Relaxed surfaces of Co2FeGe (Fm-3m)

Miller indices refer to the conventional cell with roughly a = 5.7 Å. A slab's termination, or an adsorbate's site, needn't be the most stable one. Unless it was free, the lattice is the bulk crystal's, which may come from another functional.

A (110) slab with O added as an adsorbate (Co20Fe10Ge10O, net moment 59.1 μB), relaxed in r2SCAN with the first 24 atoms held:
41
Lattice="4.0327 5.7032 0 -4.0327 5.7032 0 0 0 22.2055" pbc="T T F"
Ge 0 2.852 5.708
Ge 0 8.555 5.708
Fe 0 0 5.869
Co -2.016 4.255 5.906
Co 2.016 4.255 5.906
Fe 0 5.703 5.869
Co -2.016 7.151 5.906
Co 2.016 7.151 5.906
Co 0 1.429 7.847
Fe -2.016 2.852 7.847
Fe 2.016 2.852 7.847
Co 0 4.274 7.847
Ge -2.016 5.703 7.829
Ge 2.016 5.703 7.829
Co 0 7.132 7.847
Co 0 9.977 7.847
Fe 0 0 9.853
Ge 0 2.852 9.853
Co -2.016 4.291 9.853
Co 2.016 4.291 9.853
Fe 0 5.703 9.853
Co -2.016 7.115 9.853
Co 2.016 7.115 9.853
Ge 0 8.555 9.853
Ge -2.019 5.703 11.825
Co 0.009 1.422 11.878
Fe -2.015 2.856 11.862
Co -0.01 4.285 11.867
Ge 2.034 5.703 11.869
Co -0.01 7.122 11.867
Fe -2.015 8.55 11.862
Co 0.009 9.984 11.878
Co -2.025 4.257 13.834
Co 2.011 4.258 13.781
Co -2.025 7.149 13.834
Co 2.011 7.148 13.781
Fe 0.039 5.703 13.879
Ge -0.022 2.891 13.965
Fe 3.967 5.703 13.968
Ge -0.022 8.515 13.965
O -2.418 5.703 14.965

A (110) slab with O added as an adsorbate (Co20Fe10Ge10O, net moment 58.7 μB), relaxed in r2SCAN with the first 24 atoms held:
41
Lattice="4.0327 5.7032 0 -4.0327 5.7032 0 0 0 22.2055" pbc="T T F"
Ge 0 2.852 5.708
Ge 0 8.555 5.708
Fe 0 0 5.869
Co -2.016 4.255 5.906
Co 2.016 4.255 5.906
Fe 0 5.703 5.869
Co -2.016 7.151 5.906
Co 2.016 7.151 5.906
Co 0 1.429 7.847
Fe -2.016 2.852 7.847
Fe 2.016 2.852 7.847
Co 0 4.274 7.847
Ge -2.016 5.703 7.829
Ge 2.016 5.703 7.829
Co 0 7.132 7.847
Co 0 9.977 7.847
Fe 0 0 9.853
Ge 0 2.852 9.853
Co -2.016 4.291 9.853
Co 2.016 4.291 9.853
Fe 0 5.703 9.853
Co -2.016 7.115 9.853
Co 2.016 7.115 9.853
Ge 0 8.555 9.853
Ge -2.016 5.703 11.829
Co 0.021 1.415 11.874
Fe 2.016 2.877 11.854
Co -0.021 4.288 11.874
Ge 2.016 5.703 11.862
Co -0.021 7.118 11.874
Fe 2.016 8.529 11.854
Co 0.021 9.991 11.874
Co -2.016 4.134 13.814
Co 2.016 4.309 13.783
Co 2.016 7.097 13.783
Co -2.016 7.272 13.814
Ge 0 2.852 13.959
Fe -3.994 5.703 13.958
Fe -0.039 5.703 13.958
Ge 0 8.555 13.959
O -2.016 5.703 14.839
